Relaxed structures from a DFT study of Fe on Si's site at the 90° Shockley partial in Si (Fd-3m)

They can include metastable forms and reference structures, such as a clean host or a free molecule. Learned potentials proposed many of the starting structures, and made any amorphous part.

The defect in the dipole's cell (FeSi575, charge +1, net moment 3 μB), relaxed in r2SCAN:
576
Lattice="18.8602 -18.9094 0.0129 21.0645 18.9094 -0.0214 0 0 15.3992" pbc="T T T"
Si 21.819 -15.347 0.012
Si 21.731 -12.989 0.011
Si 17.277 -12.209 0.009
Si 23.917 -12.159 0.012
Si 10.544 -9.871 0.01
Si 17.257 -9.842 0.009
Si 23.897 -9.817 0.012
Si 19.486 -9.053 0.011
Si 19.525 -6.693 0.014
Si 26.13 -6.699 0.012
Si 8.26 -5.882 0.006
Si 15.072 -5.899 0.006
Si 21.755 -5.898 0.014
Si 28.341 -5.947 0.037
Si 15.174 -3.532 0.008
Si 21.869 -3.542 0.018
Si 3.678 -2.757 0.011
Si 17.451 -2.758 0.012
Si 24.106 -2.744 0.017
Si 17.75 -0.408 0.021
Si 24.4 -0.399 0.002
Si 1.064 0.396 0.008
Si 19.991 0.396 0.009
Si 20.26 2.746 0.016
Si 26.971 2.721 0.018
Si 7.334 2.793 -0.001
Si 13.742 2.893 0.019
Si 22.507 3.545 0.02
Si 15.953 3.6 0.012
Si 29.344 5.829 0.021
Si 16.015 5.935 0.009
Si 22.615 5.903 0.011
Si 31.591 6.632 -0.007
Si 18.226 6.705 0.006
Si 24.857 6.683 0.016
Si 24.891 9.049 0.004
Si 11.639 9.067 -0.011
Si 18.25 9.05 0.001
Si 13.843 9.829 0.009
Si 20.457 9.845 -0.003
Si 27.127 9.828 0.01
Si 13.823 12.169 0.032
Si 20.424 12.2 -0.012
Si 27.104 12.205 -0.005
Si 22.631 12.994 -0.012
Si 22.535 15.353 -0.02
Si 28.403 -3.609 0.065
Si 30.604 -2.876 0.136
Si 3.335 -0.398 0.068
Si 7.624 0.43 0.069
Si 29.278 3.429 0.053
Si 13.352 0.61 0.268
Si 31.029 -0.61 0.626
Si 11.135 0.616 1.257
Si 33.261 -0.602 1.619
Si 11.724 -3.424 1.806
Si 10.574 2.867 1.76
Si 16.299 -16.15 1.918
Si 18.505 -15.349 1.929
Si 18.411 -12.991 1.93
Si 25.017 -12.958 1.923
Si 13.886 -12.259 1.93
Si 20.62 -12.2 1.933
Si 13.89 -9.865 1.925
Si 20.593 -9.843 1.934
Si 27.184 -9.82 1.911
Si 16.131 -9.065 1.937
Si 29.403 -9.103 1.93
Si 9.429 -9.043 1.938
Si 22.802 -9.042 1.938
Si 29.404 -6.785 1.942
Si 16.17 -6.688 1.942
Si 22.835 -6.692 1.94
Si 9.436 -6.637 1.926
Si 18.419 -5.908 1.941
Si 25.049 -5.909 1.936
Si 11.689 -5.825 1.868
Si 25.143 -3.558 1.946
Si 4.834 -3.534 1.94
Si 18.529 -3.544 1.948
Si 33.741 -2.883 1.901
Si 20.782 -2.751 1.942
Si 14.063 -2.702 1.913
Si 21.036 -0.398 1.945
Si 23.294 0.401 1.923
Si 37.656 0.396 1.856
Si 23.601 2.749 1.946
Si 4.066 2.762 1.927
Si 16.968 2.751 1.942
Si 32.706 3.379 1.918
Si 19.194 3.542 1.944
Si 6.219 3.609 1.902
Si 12.709 3.729 1.923
Si 32.708 5.796 1.912
Si 19.298 5.896 1.933
Si 25.974 5.885 1.942
Si 12.731 6.037 1.93
Si 14.946 6.736 1.93
Si 21.52 6.695 1.936
Si 8.336 6.767 1.864
Si 28.264 9.032 1.935
Si 14.952 9.066 1.931
Si 21.556 9.055 1.926
Si 17.155 9.836 1.925
Si 23.78 9.847 1.927
Si 17.123 12.176 1.919
Si 23.757 12.212 1.918
Si 19.31 12.987 1.909
Si 25.98 13.008 1.921
Si 19.214 15.339 1.896
Si 21.396 16.145 1.9
Si 21.044 18.499 1.89
Si 31.597 -6.023 2.003
Si 27.356 -2.784 1.976
Si 7.057 -2.705 1.952
Si 14.535 -0.373 2.016
Si 27.561 -0.422 1.962
Si 4.466 0.415 1.99
Si 16.757 0.397 1.972
Si 30.358 2.635 2.021
Si 25.883 3.516 1.959
Si 28.238 6.633 1.962
Si 31.585 -3.702 2.065
Si 6.782 -0.339 2.102
Si 29.762 0.332 2.327
Si 11.236 -0.341 3.467
Si 34.247 0.34 3.62
Si 36.554 -0.42 3.747
Si 9.461 3.682 3.695
Si 15.058 -13.011 3.849
Si 26.085 -9.072 3.843
Si 12.776 -9.031 3.843
Si 12.796 -6.631 3.824
Si 34.82 -3.608 3.848
Si 10.663 -2.649 3.755
Si 1.073 0.403 3.817
Si 33.977 2.703 3.807
Si 13.683 2.783 3.832
Si 36.199 3.532 3.819
Si 9.444 6.007 3.766
Si 31.602 6.635 3.847
Si 18.24 9.029 3.846
Si 20.446 9.836 3.848
Si 20.416 12.192 3.835
Si 27.148 12.253 3.844
Si 16.022 12.955 3.842
Si 22.621 12.987 3.837
Si 22.52 15.344 3.825
Si 18.11 16.146 3.815
Si 19.632 -16.146 3.854
Si 21.82 -15.343 3.862
Si 21.725 -12.992 3.859
Si 17.282 -12.214 3.855
Si 23.918 -12.195 3.857
Si 10.547 -9.87 3.858
Si 23.885 -9.852 3.859
Si 17.261 -9.849 3.857
Si 19.486 -9.061 3.86
Si 19.523 -6.7 3.862
Si 26.091 -6.745 3.858
Si 28.306 -6.044 3.858
Si 15.06 -5.87 3.866
Si 21.748 -5.904 3.865
Si 8.324 -5.803 3.861
Si 28.329 -3.738 3.873
Si 15.136 -3.493 3.875
Si 21.855 -3.549 3.868
Si 8.311 -3.386 3.851
Si 3.654 -2.763 3.853
Si 24.08 -2.758 3.869
Si 17.433 -2.744 3.877
Si 3.313 -0.405 3.853
Si 17.728 -0.395 3.94
Si 24.29 -0.403 3.873
Si 13.436 0.424 3.909
Si 19.998 0.396 3.906
Si 26.503 0.374 3.861
Si 20.268 2.747 3.872
Si 26.974 2.703 3.901
Si 7.286 2.894 3.854
Si 15.901 3.548 3.861
Si 22.515 3.544 3.872
Si 29.35 5.824 3.911
Si 15.992 5.9 3.855
Si 22.624 5.907 3.861
Si 18.208 6.68 3.856
Si 24.868 6.694 3.863
Si 11.638 6.768 3.854
Si 11.638 9.086 3.86
Si 24.907 9.067 3.852
Si 13.858 9.804 3.866
Si 27.15 9.858 3.856
Si 13.85 12.124 3.887
Si 30.465 -2.881 3.992
Si 29.309 3.426 3.97
Si 7.693 0.603 4.12
Si 29.897 -0.638 4.505
Si 9.899 0.606 5.123
Si 27.716 -0.614 5.584
Si 10.438 2.851 5.629
Si 11.715 -3.433 5.741
Si 33.431 -0.433 5.657
Si 37.684 0.397 5.672
Si 8.349 6.747 5.716
Si 19.224 15.342 5.739
Si 21.407 16.149 5.749
Si 21.089 18.509 5.723
Si 16.291 -16.154 5.769
Si 18.499 -15.356 5.781
Si 18.407 -12.997 5.784
Si 25.014 -12.944 5.796
Si 13.938 -12.205 5.775
Si 20.616 -12.207 5.786
Si 20.585 -9.851 5.788
Si 13.916 -9.829 5.767
Si 27.19 -9.83 5.763
Si 22.794 -9.059 5.784
Si 29.397 -9.069 5.794
Si 9.43 -9.047 5.786
Si 16.152 -9.046 5.781
Si 16.186 -6.679 5.781
Si 22.819 -6.713 5.791
Si 29.399 -6.748 5.801
Si 9.436 -6.645 5.783
Si 31.608 -6.02 5.815
Si 18.432 -5.904 5.789
Si 25.03 -5.943 5.785
Si 11.685 -5.832 5.763
Si 31.593 -3.701 5.846
Si 25.096 -3.607 5.796
Si 4.816 -3.547 5.772
Si 18.543 -3.546 5.792
Si 27.304 -2.898 5.781
Si 33.711 -2.797 5.751
Si 7.026 -2.706 5.766
Si 14.026 -2.696 5.824
Si 20.795 -2.749 5.799
Si 21.082 -0.401 5.824
Si 4.297 0.407 5.811
Si 23.323 0.403 5.828
Si 16.953 2.747 5.793
Si 4.065 2.773 5.777
Si 23.602 2.753 5.803
Si 19.187 3.534 5.792
Si 25.875 3.528 5.808
Si 32.853 3.511 5.767
Si 6.225 3.629 5.798
Si 12.652 3.582 5.759
Si 12.698 5.928 5.766
Si 19.294 5.892 5.783
Si 25.971 5.894 5.794
Si 32.782 5.884 5.765
Si 14.915 6.683 5.781
Si 21.519 6.688 5.784
Si 28.229 6.656 5.813
Si 14.943 9.019 5.784
Si 21.554 9.049 5.773
Si 28.26 9.046 5.788
Si 17.147 9.81 5.766
Si 23.777 9.839 5.775
Si 17.129 12.153 5.75
Si 23.749 12.204 5.763
Si 19.311 12.985 5.756
Si 25.971 12.998 5.764
Si 6.512 -0.372 5.878
Si 16.602 0.404 5.866
Si 30.631 2.683 5.866
Si 14.275 -0.335 5.957
Si 31.256 0.379 6.071
Si 9.806 -0.372 7.31
Si 34.834 -3.643 7.637
Si 10.41 -2.68 7.596
Si 36.72 -0.415 7.632
Si 26.841 0.33 7.628
Si 34.519 0.383 7.552
Si 9.457 3.677 7.589
Si 9.435 6.001 7.644
Si 19.627 -16.149 7.711
Si 21.817 -15.347 7.715
Si 15.069 -12.994 7.706
Si 21.73 -12.99 7.713
Si 17.29 -12.2 7.712
Si 23.916 -12.16 7.713
Si 10.55 -9.863 7.712
Si 17.264 -9.834 7.712
Si 23.896 -9.818 7.712
Si 12.787 -9.052 7.695
Si 19.491 -9.049 7.715
Si 26.104 -9.037 7.69
Si 12.819 -6.665 7.675
Si 19.528 -6.688 7.719
Si 26.129 -6.697 7.708
Si 8.26 -5.882 7.706
Si 15.077 -5.895 7.709
Si 21.758 -5.896 7.72
Si 28.342 -5.936 7.723
Si 28.394 -3.593 7.733
Si 8.185 -3.507 7.695
Si 15.179 -3.528 7.712
Si 21.871 -3.537 7.728
Si 3.678 -2.754 7.712
Si 17.457 -2.755 7.72
Si 24.109 -2.745 7.724
Si 17.764 -0.407 7.736
Si 24.503 -0.408 7.693
Si 1.058 0.397 7.719
Si 20.014 0.394 7.737
Si 20.264 2.745 7.721
Si 27.036 2.693 7.692
Si 34.012 2.712 7.693
Si 7.33 2.793 7.7
Si 13.74 2.893 7.72
Si 29.346 3.406 7.747
Si 22.511 3.541 7.725
Si 15.95 3.601 7.713
Si 36.221 3.551 7.689
Si 29.369 5.817 7.725
Si 16.013 5.936 7.71
Si 22.616 5.901 7.713
Si 31.61 6.643 7.692
Si 11.639 6.744 7.687
Si 18.224 6.705 7.704
Si 24.859 6.681 7.716
Si 18.25 9.05 7.696
Si 24.891 9.048 7.704
Si 11.639 9.069 7.694
Si 13.855 9.801 7.708
Si 20.455 9.848 7.695
Si 27.125 9.834 7.708
Si 13.847 12.129 7.715
Si 20.424 12.203 7.684
Si 27.102 12.209 7.694
Si 16.033 12.93 7.665
Si 22.63 12.998 7.688
Si 22.535 15.357 7.68
Si 18.12 16.132 7.66
Si 30.613 -2.885 7.797
Si 3.33 -0.397 7.775
Si 7.618 0.429 7.767
Si 13.348 0.61 7.968
Si 31.145 -0.629 8.205
Si 11.131 0.615 8.956
Si 33.317 -0.64 9.277
Si 11.722 -3.424 9.506
Si 10.572 2.867 9.46
Si 16.305 -16.151 9.633
Si 18.51 -15.347 9.638
Si 18.414 -12.989 9.636
Si 25.019 -12.953 9.624
Si 13.895 -12.255 9.631
Si 20.624 -12.196 9.637
Si 13.894 -9.861 9.627
Si 20.599 -9.839 9.637
Si 27.186 -9.81 9.612
Si 16.135 -9.061 9.639
Si 29.401 -9.083 9.634
Si 9.431 -9.041 9.638
Si 22.809 -9.035 9.64
Si 29.402 -6.755 9.641
Si 16.175 -6.683 9.645
Si 22.847 -6.684 9.644
Si 9.437 -6.635 9.626
Si 18.426 -5.903 9.646
Si 25.064 -5.897 9.637
Si 11.689 -5.824 9.568
Si 4.832 -3.533 9.642
Si 33.781 -2.916 9.577
Si 14.062 -2.702 9.613
Si 23.412 0.387 9.642
Si 37.671 0.397 9.6
Si 23.63 2.742 9.638
Si 4.067 2.765 9.629
Si 16.966 2.753 9.643
Si 32.735 3.387 9.615
Si 19.193 3.545 9.643
Si 25.914 3.493 9.632
Si 6.22 3.612 9.604
Si 12.707 3.728 9.624
Si 32.72 5.805 9.613
Si 19.296 5.899 9.632
Si 25.986 5.87 9.629
Si 12.73 6.036 9.632
Si 28.243 6.639 9.646
Si 14.947 6.732 9.635
Si 21.519 6.697 9.634
Si 8.338 6.774 9.566
Si 28.264 9.037 9.628
Si 14.955 9.059 9.638
Si 21.555 9.057 9.624
Si 17.156 9.834 9.619
Si 23.779 9.848 9.625
Si 17.125 12.174 9.605
Si 23.755 12.213 9.617
Si 19.312 12.983 9.61
Si 25.979 13.01 9.621
Si 19.216 15.333 9.59
Si 21.397 16.144 9.604
Si 21.056 18.499 9.621
Si 31.615 -6.069 9.675
Si 31.631 -3.754 9.692
Si 18.54 -3.539 9.655
Si 25.164 -3.546 9.652
Si 27.382 -2.768 9.661
Si 7.056 -2.704 9.652
Si 20.799 -2.746 9.655
Si 14.532 -0.373 9.715
Si 21.11 -0.399 9.658
Si 27.722 -0.431 9.69
Si 4.465 0.417 9.694
Si 16.752 0.399 9.673
Si 30.419 2.604 9.733
Si 6.781 -0.338 9.803
Si 29.97 0.229 9.987
Si 11.233 -0.341 11.165
Si 34.16 0.3 11.34
Si 9.462 3.684 11.395
Si 12.774 -9.033 11.543
Si 26.112 -9.027 11.545
Si 12.795 -6.632 11.524
Si 34.833 -3.648 11.534
Si 10.66 -2.649 11.454
Si 36.521 -0.451 11.468
Si 1.085 0.407 11.536
Si 33.944 2.675 11.525
Si 13.682 2.782 11.53
Si 36.181 3.511 11.529
Si 9.445 6.01 11.466
Si 31.599 6.634 11.543
Si 24.872 6.687 11.549
Si 18.238 9.033 11.545
Si 24.909 9.063 11.545
Si 20.445 9.835 11.548
Si 27.149 9.86 11.55
Si 20.415 12.191 11.538
Si 27.147 12.253 11.541
Si 16.027 12.927 11.538
Si 22.621 12.985 11.539
Si 22.518 15.341 11.529
Si 18.114 16.126 11.517
Si 19.64 -16.141 11.561
Si 21.828 -15.333 11.566
Si 15.044 -13.027 11.554
Si 21.736 -12.979 11.561
Si 17.273 -12.222 11.559
Si 23.931 -12.174 11.559
Si 10.547 -9.87 11.559
Si 17.259 -9.854 11.559
Si 23.908 -9.823 11.56
Si 19.488 -9.059 11.562
Si 19.534 -6.697 11.565
Si 26.14 -6.682 11.561
Si 15.058 -5.871 11.566
Si 21.763 -5.894 11.568
Si 28.359 -5.938 11.566
Si 8.323 -5.803 11.56
Si 28.426 -3.584 11.581
Si 15.134 -3.494 11.574
Si 21.886 -3.538 11.575
Si 8.31 -3.387 11.55
Si 3.653 -2.765 11.557
Si 30.612 -2.808 11.574
Si 17.431 -2.743 11.575
Si 24.125 -2.738 11.582
Si 3.321 -0.405 11.563
Si 17.733 -0.395 11.631
Si 24.449 -0.395 11.61
Si 13.431 0.425 11.606
Si 20.008 0.396 11.588
Si 26.736 0.37 11.648
Si 20.274 2.748 11.564
Si 26.993 2.721 11.593
Si 7.288 2.895 11.555
Si 29.298 3.446 11.634
Si 22.524 3.542 11.558
Si 15.9 3.55 11.562
Si 29.35 5.839 11.59
Si 15.991 5.902 11.56
Si 22.626 5.905 11.553
Si 18.207 6.684 11.555
Si 11.638 6.771 11.553
Si 11.636 9.093 11.558
Si 13.855 9.806 11.571
Si 13.843 12.13 11.591
Fe 31.497 -0.538 11.759
Si 7.697 0.605 11.819
Si 9.902 0.607 12.823
Si 10.44 2.852 13.328
Si 11.713 -3.434 13.439
Si 33.268 -0.567 13.373
Si 37.655 0.388 13.377
Si 8.353 6.753 13.415
Si 21.074 18.504 13.425
Si 16.284 -16.16 13.472
Si 18.496 -15.356 13.482
Si 18.407 -12.996 13.485
Si 25.019 -12.939 13.496
Si 13.898 -12.247 13.476
Si 20.62 -12.199 13.486
Si 13.896 -9.857 13.466
Si 20.597 -9.839 13.487
Si 27.194 -9.821 13.462
Si 16.136 -9.064 13.48
Si 29.398 -9.059 13.49
Si 9.427 -9.048 13.484
Si 22.81 -9.035 13.484
Si 16.178 -6.692 13.479
Si 22.853 -6.681 13.49
Si 29.396 -6.731 13.503
Si 9.434 -6.646 13.482
Si 31.591 -5.988 13.509
Si 18.426 -5.911 13.485
Si 25.074 -5.886 13.489
Si 11.682 -5.832 13.462
Si 4.818 -3.55 13.472
Si 18.541 -3.55 13.487
Si 31.591 -3.646 13.546
Si 25.192 -3.534 13.502
Si 33.757 -2.869 13.462
Si 20.794 -2.75 13.491
Si 27.429 -2.764 13.526
Si 7.027 -2.707 13.466
Si 14.023 -2.697 13.521
Si 27.936 -0.451 13.548
Si 21.081 -0.401 13.501
Si 4.31 0.41 13.513
Si 23.324 0.406 13.494
Si 30.473 2.611 13.544
Si 16.955 2.747 13.489
Si 4.073 2.775 13.477
Si 23.598 2.757 13.494
Si 32.753 3.417 13.47
Si 19.189 3.536 13.484
Si 25.867 3.537 13.498
Si 6.23 3.634 13.498
Si 12.654 3.582 13.457
Si 32.729 5.822 13.465
Si 12.699 5.928 13.463
Si 19.295 5.895 13.48
Si 25.965 5.9 13.487
Si 14.913 6.69 13.484
Si 21.521 6.688 13.479
Si 28.223 6.66 13.501
Si 14.937 9.029 13.493
Si 21.555 9.048 13.471
Si 28.257 9.048 13.481
Si 17.145 9.808 13.471
Si 23.78 9.835 13.471
Si 17.124 12.149 13.46
Si 23.751 12.199 13.462
Si 19.308 12.979 13.461
Si 25.972 12.994 13.464
Si 19.216 15.335 13.451
Si 21.4 16.145 13.453
Si 6.52 -0.373 13.579
Si 16.596 0.404 13.554
Si 14.271 -0.335 13.651
Si 30.389 0.201 13.81
Si 9.811 -0.372 15.01
Si 34.382 0.361 15.225
Si 10.41 -2.68 15.296
Si 36.633 -0.425 15.304
Si 9.46 3.677 15.287
Si 9.437 6.001 15.341
Si 19.63 -16.15 15.406
Si 15.051 -13.008 15.403
Si 12.779 -9.059 15.393
Si 26.104 -9.037 15.389
Si 12.815 -6.671 15.372
Si 34.826 -3.661 15.387
Si 8.186 -3.508 15.394
Si 26.678 0.373 15.372
Si 33.965 2.698 15.384
Si 36.19 3.535 15.381
Si 11.641 6.742 15.381
Si 16.026 12.919 15.381
Si 18.105 16.131 15.369
